Relaxed structures: R-3m PdCoO2(0001) on Pm-3n Nb3Ge(110)

11 cells of PdCoO2(0001) on 2 of Nb3Ge(110), with [41-50] along [1-10]; the film is strained by +2.5% and −3.8% in the plane and +0.5% along its normal. The learned potential PET-MAD placed the film on the substrate, for up to three pairs of terminations. DFT then relaxed up to 6 Å on each side of the interface, with the rest of the substrate held and the rest of the film rigid, and the same atoms of each slab alone.

The interface (22 Co, 16 Ge, 48 Nb, 44 O and 22 Pd atoms), relaxed in r2SCAN+rVV10:
152
Lattice="0 7.26 0 -10.2672 0 0 0 0 38.4" pbc="T T F"
Ge -7.698 3.7 6.715
Ge -2.564 3.7 6.715
Ge -5.133 7.204 6.713
Ge 0.001 7.204 6.713
Nb -10.265 4.425 7.325
Nb -5.132 4.425 7.325
Nb -7.7 6.484 7.323
Nb -2.567 6.484 7.323
Nb -8.982 1.819 8.28
Nb -6.414 1.822 8.278
Nb -3.848 1.819 8.28
Nb -1.28 1.822 8.278
Nb -7.699 4.642 9.208
Nb -2.566 4.642 9.208
Nb -5.134 6.257 9.211
Nb -0.001 6.257 9.211
Ge -7.701 0.022 10.111
Ge -2.567 0.022 10.111
Ge -5.135 3.614 10.112
Ge -0.001 3.614 10.112
Nb -5.133 0.92 10.983
Nb 0.001 0.92 10.983
Nb -7.702 2.716 10.983
Nb -2.568 2.716 10.983
Nb -8.984 5.445 11.912
Nb -6.417 5.445 11.912
Nb -3.85 5.445 11.912
Nb -1.283 5.445 11.912
Nb -7.7 0.907 12.82
Nb -2.567 0.907 12.82
Nb -5.134 2.723 12.82
Nb 0 2.723 12.82
Ge -5.134 0 13.727
Ge 0 0 13.727
Ge -7.7 3.63 13.727
Ge -2.567 3.63 13.727
Nb -5.134 4.537 14.635
Nb 0 4.537 14.635
Nb -7.7 6.352 14.635
Nb -2.567 6.352 14.635
Nb -8.98 1.816 15.509
Nb -6.416 1.819 15.53
Nb -3.857 1.811 15.536
Nb -1.288 1.815 15.526
Nb -7.699 4.54 16.482
Nb -2.571 4.563 16.497
Nb -10.265 6.349 16.482
Nb -5.137 6.338 16.495
Ge -2.571 0.008 17.307
Ge -10.263 3.64 17.294
Ge -5.133 3.639 17.319
Ge -7.701 7.23 17.304
Nb -10.262 0.994 18.225
Nb -5.159 0.994 18.227
Nb -7.705 2.61 18.225
Nb -2.551 2.647 18.209
Nb -8.983 5.419 19.182
Nb -6.411 5.387 19.236
Nb -3.845 5.489 19.153
Nb -1.274 5.499 19.165
Nb -10.248 2.853 20.029
Nb -7.716 0.706 20.078
Nb -5.201 2.833 20.133
Nb -2.563 0.848 20.152
Pd -2.615 3.654 20.694
Pd -10.191 0.071 20.848
Pd -5.109 0.07 20.772
Pd -7.765 3.463 20.848
Pd -10.225 4.678 21.749
Pd -4.996 4.815 21.749
Pd -7.689 5.996 21.759
Pd -2.371 6.162 21.753
Pd -1.19 2.033 22.131
Pd -3.945 1.948 22.218
Pd -6.782 1.476 22.279
O -6.389 0.049 23.93
O -8.204 2.002 23.902
O -2.661 3.284 23.922
O -10.123 3.998 23.861
O -7.32 4.675 23.856
O -4.544 5.291 23.856
O -1.757 5.966 23.86
O -9.171 6.622 23.876
O -3.592 0.685 23.952
O -0.764 1.323 23.969
O -5.439 2.648 23.957
Co -8.542 3.586 24.834
Co -2.969 4.879 24.845
Co -0.154 5.556 24.845
Co -2.018 0.251 24.895
Co -9.46 0.917 24.868
Co -1.077 2.914 24.899
Co -5.766 4.243 24.864
Co -7.634 6.208 24.873
Co -4.825 6.862 24.871
Co -6.684 1.592 24.955
Co -3.882 2.241 24.953
O -9.765 2.507 25.84
O -1.401 4.49 25.834
O -8.87 5.135 25.83
O -6.062 5.8 25.842
O -3.262 6.438 25.841
O -0.442 7.107 25.845
O -7.929 0.51 25.864
O -5.118 1.155 25.882
O -2.299 1.827 25.872
O -6.999 3.186 25.852
O -4.199 3.833 25.854
Pd -7.927 0.508 27.842
Pd -5.127 1.168 27.842
Pd -2.326 1.828 27.842
Pd -9.794 2.488 27.842
Pd -6.993 3.148 27.842
Pd -4.193 3.808 27.842
Pd -1.393 4.468 27.842
Pd -8.86 5.128 27.842
Pd -6.06 5.788 27.842
Pd -3.26 6.448 27.842
Pd -0.46 7.108 27.842
O -7.932 0.5 29.806
O -5.132 1.16 29.806
O -2.331 1.82 29.806
O -9.799 2.48 29.806
O -6.998 3.14 29.806
O -4.198 3.8 29.806
O -1.398 4.46 29.806
O -8.865 5.12 29.806
O -6.065 5.78 29.806
O -3.265 6.44 29.806
O -0.465 7.1 29.806
Co -6.367 0.091 30.803
Co -3.567 0.751 30.803
Co -0.767 1.411 30.803
Co -8.234 2.071 30.803
Co -5.434 2.731 30.803
Co -2.633 3.391 30.803
Co -10.1 4.051 30.803
Co -7.3 4.711 30.803
Co -4.5 5.371 30.803
Co -1.7 6.031 30.803
Co -9.167 6.691 30.803
O -2.006 0.331 31.682
O -9.473 0.991 31.682
O -6.673 1.651 31.682
O -3.873 2.311 31.682
O -1.073 2.971 31.682
O -8.54 3.631 31.682
O -5.74 4.291 31.682
O -2.94 4.951 31.682
O -0.14 5.611 31.682
O -7.607 6.271 31.682
O -4.806 6.931 31.682

The strained slab of R-3m PdCoO2(0001) alone (22 Co, 44 O and 22 Pd atoms), relaxed in r2SCAN+rVV10:
88
Lattice="0 7.26 0 -10.2672 0 0 0 0 23.04" pbc="T T F"
Pd -6.368 0.062 6.608
Pd -3.568 0.722 6.608
Pd -0.768 1.382 6.608
Pd -8.235 2.042 6.608
Pd -5.435 2.702 6.608
Pd -2.635 3.362 6.608
Pd -10.101 4.022 6.608
Pd -7.301 4.682 6.608
Pd -4.501 5.342 6.608
Pd -1.701 6.002 6.608
Pd -9.168 6.662 6.608
O -6.385 0.015 8.651
O -3.585 0.675 8.651
O -0.785 1.335 8.651
O -8.252 1.995 8.651
O -5.452 2.655 8.651
O -2.651 3.315 8.651
O -10.118 3.975 8.651
O -7.318 4.635 8.651
O -4.518 5.295 8.651
O -1.718 5.955 8.651
O -9.185 6.614 8.651
Co -2.021 0.263 9.618
Co -9.488 0.923 9.618
Co -6.688 1.583 9.618
Co -3.888 2.242 9.618
Co -1.087 2.903 9.618
Co -8.555 3.562 9.618
Co -5.754 4.223 9.618
Co -2.954 4.883 9.618
Co -0.154 5.543 9.618
Co -7.621 6.203 9.618
Co -4.821 6.862 9.618
O -7.924 0.511 10.59
O -5.124 1.171 10.59
O -2.324 1.831 10.59
O -9.791 2.49 10.59
O -6.991 3.151 10.59
O -4.191 3.811 10.59
O -1.391 4.47 10.59
O -8.858 5.131 10.59
O -6.058 5.791 10.59
O -3.258 6.451 10.59
O -0.457 7.111 10.59
Pd -7.929 0.503 12.589
Pd -5.129 1.163 12.589
Pd -2.329 1.823 12.589
Pd -9.796 2.483 12.589
Pd -6.995 3.143 12.589
Pd -4.195 3.803 12.589
Pd -1.395 4.463 12.589
Pd -8.862 5.123 12.589
Pd -6.062 5.783 12.589
Pd -3.262 6.443 12.589
Pd -0.462 7.103 12.589
O -7.934 0.495 14.554
O -5.134 1.155 14.554
O -2.333 1.815 14.554
O -9.8 2.475 14.554
O -7 3.135 14.554
O -4.2 3.795 14.554
O -1.4 4.455 14.554
O -8.867 5.115 14.554
O -6.067 5.775 14.554
O -3.267 6.435 14.554
O -0.467 7.095 14.554
Co -6.369 0.086 15.551
Co -3.569 0.746 15.551
Co -0.769 1.405 15.551
Co -8.236 2.066 15.551
Co -5.436 2.725 15.551
Co -2.635 3.385 15.551
Co -10.102 4.045 15.551
Co -7.302 4.705 15.551
Co -4.502 5.365 15.551
Co -1.702 6.025 15.551
Co -9.169 6.685 15.551
O -2.008 0.326 16.43
O -9.475 0.986 16.43
O -6.675 1.646 16.43
O -3.875 2.306 16.43
O -1.075 2.966 16.43
O -8.542 3.626 16.43
O -5.742 4.286 16.43
O -2.942 4.946 16.43
O -0.142 5.606 16.43
O -7.609 6.266 16.43
O -4.809 6.926 16.43

The interface (22 Co, 16 Ge, 48 Nb, 44 O and 22 Pd atoms), relaxed in r2SCAN+rVV10:
152
Lattice="0 7.26 0 -10.2672 0 0 0 0 38.4" pbc="T T F"
Ge -5.133 7.198 6.583
Ge 0 7.198 6.583
Nb -7.701 6.614 7.243
Nb -2.567 6.614 7.243
Nb -5.134 4.489 7.329
Nb 0 4.489 7.329
Nb -8.993 1.796 8.196
Nb -6.405 1.802 8.193
Nb -3.86 1.796 8.196
Nb -1.271 1.802 8.193
Nb -7.698 4.619 8.901
Nb -2.564 4.619 8.901
Nb -5.134 6.266 9.086
Nb -0.001 6.266 9.086
Ge -5.133 3.626 10.004
Ge 0 3.626 10.004
Ge -7.702 7.256 10
Ge -2.568 7.256 10
Nb -5.134 0.935 10.826
Nb 0 0.935 10.826
Nb -7.7 2.751 10.803
Nb -2.566 2.751 10.803
Nb -8.982 5.442 11.773
Nb -6.417 5.444 11.772
Nb -3.848 5.442 11.773
Nb -1.284 5.444 11.772
Nb -7.7 0.907 12.659
Nb -2.567 0.907 12.659
Nb -5.134 2.723 12.659
Nb 0 2.723 12.659
Ge -5.134 0 13.566
Ge 0 0 13.566
Ge -7.7 3.63 13.566
Ge -2.567 3.63 13.566
Nb -5.134 4.537 14.474
Nb 0 4.537 14.474
Nb -7.7 6.352 14.474
Nb -2.567 6.352 14.474
Nb -1.272 1.809 15.344
Nb -8.983 1.813 15.354
Nb -6.411 1.825 15.379
Nb -3.862 1.817 15.353
Nb -7.704 4.566 16.297
Nb -2.572 4.593 16.277
Nb -10.261 6.385 16.334
Nb -5.15 6.386 16.321
Ge -2.566 7.245 17.145
Ge -7.695 0.007 17.17
Ge -5.147 3.645 17.181
Ge -0.002 3.7 17.163
Nb -2.567 2.643 17.942
Nb -10.261 1.063 18.031
Nb -5.123 0.969 18.142
Nb -7.702 2.689 18.108
Nb -3.86 5.458 18.975
Nb -6.423 5.434 19.105
Nb -8.992 5.494 19.071
Nb -1.257 5.566 19.098
Nb -2.571 0.892 19.914
Nb -5.176 2.846 19.912
Nb -10.242 2.917 19.866
Nb -7.618 0.843 19.97
Ge -2.544 3.535 20.301
Pd -10.164 0.219 20.617
Ge -7.802 3.606 20.694
Pd -5.01 7.059 20.83
Pd -0.135 4.96 21.711
Pd -7.852 6.223 21.735
Pd -5.883 4.43 21.914
Pd -3.28 4.802 22.038
Pd -6.463 1.696 22.092
Pd -3.871 2.01 22.064
Pd -1.32 2.446 22.099
Pd -2.082 7.031 22.053
Pd -9.01 2.118 22.231
O -9.541 0.834 24.049
O -0.241 5.392 23.995
O -7.708 6.088 23.997
O -2.112 0.132 24.109
O -6.743 1.459 24.123
O -3.973 2.107 24.134
O -1.16 2.755 24.135
O -8.64 3.397 24.078
O -5.829 4.11 24.064
O -3.053 4.763 24.109
O -4.893 6.744 24.087
Co -8.005 0.371 25.03
Co -1.46 4.353 25.042
Co -8.943 5 24.991
Co -6.142 5.677 25.019
Co -0.523 6.974 25.01
Co -5.203 1.025 25.075
Co -2.4 1.695 25.087
Co -9.859 2.357 25.086
Co -7.073 3.031 25.056
Co -4.279 3.689 25.067
Co -3.357 6.323 25.068
O -3.64 0.626 26.038
O -0.83 1.263 26.026
O -8.292 1.94 26.026
O -5.512 2.619 26.029
O -2.703 3.277 26.031
O -10.166 3.947 26.014
O -7.392 4.605 25.999
O -4.595 5.254 26.023
O -1.754 5.913 26.012
O -9.237 6.562 25.986
O -6.45 7.218 26.019
Pd -3.643 0.619 28.009
Pd -0.843 1.279 28.009
Pd -8.31 1.939 28.009
Pd -5.51 2.599 28.009
Pd -2.71 3.259 28.009
Pd -10.177 3.919 28.009
Pd -7.377 4.579 28.009
Pd -4.576 5.239 28.009
Pd -1.776 5.899 28.009
Pd -9.243 6.559 28.009
Pd -6.443 7.219 28.009
O -3.648 0.611 29.973
O -0.848 1.271 29.973
O -8.315 1.931 29.973
O -5.515 2.591 29.973
O -2.715 3.251 29.973
O -10.182 3.911 29.973
O -7.381 4.571 29.973
O -4.581 5.231 29.973
O -1.781 5.891 29.973
O -9.248 6.551 29.973
O -6.448 7.211 29.973
Co -2.083 0.202 30.97
Co -9.55 0.862 30.97
Co -6.75 1.522 30.97
Co -3.95 2.182 30.97
Co -1.15 2.842 30.97
Co -8.617 3.502 30.97
Co -5.817 4.162 30.97
Co -3.016 4.822 30.97
Co -0.216 5.482 30.97
Co -7.683 6.142 30.97
Co -4.883 6.802 30.97
O -7.99 0.442 31.849
O -5.19 1.102 31.849
O -2.389 1.762 31.849
O -9.857 2.422 31.849
O -7.056 3.082 31.849
O -4.256 3.742 31.849
O -1.456 4.402 31.849
O -8.923 5.062 31.849
O -6.123 5.722 31.849
O -3.323 6.382 31.849
O -0.523 7.042 31.849

The interface (22 Co, 16 Ge, 48 Nb, 44 O and 22 Pd atoms), relaxed in r2SCAN+rVV10:
152
Lattice="0 7.26 0 -10.2672 0 0 0 0 38.4" pbc="T T F"
Ge -7.698 3.7 6.886
Ge -2.564 3.7 6.886
Ge -5.133 7.204 6.884
Ge 0.001 7.204 6.884
Nb -10.265 4.425 7.496
Nb -5.132 4.425 7.496
Nb -7.7 6.484 7.494
Nb -2.567 6.484 7.494
Nb -6.414 1.822 8.449
Nb -1.28 1.822 8.449
Nb -8.982 1.819 8.451
Nb -3.848 1.819 8.451
Nb -7.699 4.642 9.379
Nb -2.566 4.642 9.379
Nb -5.134 6.257 9.383
Nb -0.001 6.257 9.383
Ge -7.701 0.022 10.282
Ge -2.567 0.022 10.282
Ge -5.135 3.614 10.283
Ge -0.001 3.614 10.283
Nb -5.133 0.92 11.154
Nb 0.001 0.92 11.154
Nb -7.702 2.716 11.154
Nb -2.568 2.716 11.154
Nb -8.984 5.445 12.084
Nb -6.417 5.445 12.084
Nb -3.85 5.445 12.084
Nb -1.283 5.445 12.084
Nb -7.7 0.907 12.991
Nb -2.567 0.907 12.991
Nb -5.134 2.723 12.991
Nb 0 2.723 12.991
Ge -5.134 0 13.899
Ge 0 0 13.899
Ge -7.7 3.63 13.899
Ge -2.567 3.63 13.899
Nb -5.134 4.537 14.806
Nb 0 4.537 14.806
Nb -7.7 6.352 14.806
Nb -2.567 6.352 14.806
Nb -1.299 1.827 15.637
Nb -8.979 1.825 15.691
Nb -6.43 1.795 15.673
Nb -3.872 1.831 15.667
Nb -7.719 4.538 16.637
Nb -2.581 4.521 16.604
Nb -0.022 6.359 16.588
Nb -5.151 6.336 16.652
Ge -5.137 3.675 17.493
Ge -0.012 3.715 17.49
Ge -7.733 7.212 17.47
Ge -2.593 7.184 17.451
Nb -0.055 0.938 18.33
Nb -2.58 2.679 18.319
Nb -5.195 0.905 18.367
Nb -7.689 2.728 18.379
Nb -1.251 5.425 19.511
Nb -8.891 5.524 19.471
Nb -6.348 5.488 19.453
Nb -3.804 5.254 19.632
Nb -2.671 0.787 19.994
Nb -8.022 0.886 20.002
Nb -5.002 2.731 20.035
Nb -0.162 2.766 20.016
O -2.439 6.311 21.274
O -0.607 4.39 21.408
O -5.291 5.724 21.435
O -1.48 1.766 21.544
O -3.473 3.78 21.49
O -8.044 5.085 21.467
O -4.254 1.165 21.558
O -8.98 2.307 21.55
O -9.833 7 21.563
O -7.079 0.428 21.716
O -6.164 3.049 21.691
Co -5.505 0.028 22.607
Co -10.198 1.302 22.622
Co -1.841 3.346 22.558
Co -9.257 3.981 22.559
Co -6.477 4.659 22.59
Co -3.702 5.319 22.57
Co -0.86 5.958 22.56
Co -8.328 6.599 22.642
Co -2.715 0.694 22.675
Co -7.394 2.002 22.691
Co -4.598 2.689 22.703
O -0.257 2.92 23.524
O -2.135 4.91 23.506
O -9.593 5.513 23.537
O -1.163 0.226 23.565
O -8.654 0.906 23.605
O -5.811 1.575 23.619
O -3.005 2.276 23.587
O -7.726 3.605 23.567
O -4.921 4.279 23.58
O -6.74 6.206 23.572
O -3.947 6.872 23.553
Pd -1.171 0.24 25.579
Pd -8.656 0.909 25.592
Pd -5.84 1.576 25.599
Pd -3.027 2.251 25.586
Pd -0.252 2.898 25.558
Pd -7.722 3.568 25.579
Pd -4.917 4.235 25.584
Pd -2.119 4.881 25.555
Pd -9.586 5.52 25.566
Pd -6.768 6.198 25.58
Pd -3.969 6.863 25.576
O -1.184 0.245 27.571
O -8.651 0.905 27.571
O -5.851 1.565 27.571
O -3.051 2.225 27.571
O -0.251 2.885 27.571
O -7.718 3.545 27.571
O -4.917 4.205 27.571
O -2.117 4.865 27.571
O -9.584 5.526 27.571
O -6.784 6.186 27.571
O -3.984 6.845 27.571
Co -7.087 0.495 28.537
Co -4.287 1.155 28.537
Co -1.487 1.815 28.537
Co -8.954 2.475 28.537
Co -6.154 3.135 28.537
Co -3.353 3.795 28.537
Co -0.553 4.455 28.537
Co -8.02 5.115 28.537
Co -5.22 5.775 28.537
Co -2.42 6.435 28.537
Co -9.887 7.095 28.537
O -5.521 0.085 29.484
O -2.721 0.745 29.484
O -10.188 1.405 29.484
O -7.388 2.065 29.484
O -4.588 2.725 29.484
O -1.788 3.385 29.484
O -9.255 4.045 29.484
O -6.455 4.705 29.484
O -3.655 5.365 29.484
O -0.854 6.025 29.484
O -8.321 6.685 29.484
Pd -5.514 0.081 31.553
Pd -2.714 0.741 31.553
Pd -10.181 1.401 31.553
Pd -7.38 2.061 31.553
Pd -4.58 2.721 31.553
Pd -1.78 3.381 31.553
Pd -9.247 4.041 31.553
Pd -6.447 4.701 31.553
Pd -3.647 5.361 31.553
Pd -0.847 6.021 31.553
Pd -8.314 6.681 31.553

The strained slab of R-3m PdCoO2(0001) alone (22 Co, 44 O and 22 Pd atoms), relaxed in r2SCAN+rVV10:
88
Lattice="0 7.26 0 -10.2672 0 0 0 0 23.04" pbc="T T F"
O -7.108 0.452 6.588
O -4.308 1.111 6.588
O -1.508 1.772 6.588
O -8.975 2.432 6.588
O -6.174 3.091 6.588
O -3.374 3.752 6.588
O -0.574 4.411 6.588
O -8.041 5.072 6.588
O -5.241 5.731 6.588
O -2.441 6.391 6.588
O -9.908 7.051 6.588
Co -5.547 0.031 7.478
Co -2.747 0.691 7.478
Co -10.214 1.351 7.478
Co -7.414 2.011 7.478
Co -4.614 2.671 7.478
Co -1.813 3.331 7.478
Co -9.28 3.991 7.478
Co -6.48 4.651 7.478
Co -3.68 5.311 7.478
Co -0.88 5.971 7.478
Co -8.347 6.631 7.478
O -1.182 0.281 8.474
O -8.649 0.941 8.474
O -5.848 1.601 8.474
O -3.048 2.261 8.474
O -0.248 2.921 8.474
O -7.715 3.581 8.474
O -4.915 4.241 8.474
O -2.115 4.901 8.474
O -9.582 5.561 8.474
O -6.782 6.221 8.474
O -3.982 6.881 8.474
Pd -1.185 0.268 10.449
Pd -8.652 0.928 10.449
Pd -5.852 1.588 10.449
Pd -3.052 2.248 10.449
Pd -0.252 2.908 10.449
Pd -7.719 3.568 10.449
Pd -4.919 4.228 10.449
Pd -2.119 4.888 10.449
Pd -9.586 5.548 10.449
Pd -6.785 6.208 10.449
Pd -3.985 6.868 10.449
O -1.189 0.258 12.448
O -8.656 0.918 12.448
O -5.856 1.578 12.448
O -3.056 2.238 12.448
O -0.256 2.898 12.448
O -7.723 3.558 12.448
O -4.923 4.218 12.448
O -2.122 4.878 12.448
O -9.589 5.538 12.448
O -6.789 6.198 12.448
O -3.989 6.858 12.448
Co -7.092 0.507 13.414
Co -4.292 1.167 13.414
Co -1.492 1.827 13.414
Co -8.959 2.487 13.414
Co -6.159 3.147 13.414
Co -3.358 3.807 13.414
Co -0.558 4.467 13.414
Co -8.025 5.127 13.414
Co -5.225 5.787 13.414
Co -2.425 6.447 13.414
Co -9.892 7.107 13.414
O -5.526 0.097 14.361
O -2.726 0.757 14.361
O -10.193 1.417 14.361
O -7.393 2.077 14.361
O -4.593 2.737 14.361
O -1.793 3.397 14.361
O -9.26 4.057 14.361
O -6.46 4.717 14.361
O -3.66 5.377 14.361
O -0.86 6.037 14.361
O -8.326 6.697 14.361
Pd -5.519 0.093 16.431
Pd -2.719 0.753 16.431
Pd -10.186 1.413 16.431
Pd -7.386 2.073 16.431
Pd -4.585 2.733 16.431
Pd -1.785 3.393 16.431
Pd -9.252 4.053 16.431
Pd -6.452 4.713 16.431
Pd -3.652 5.373 16.431
Pd -0.852 6.033 16.431
Pd -8.319 6.693 16.431
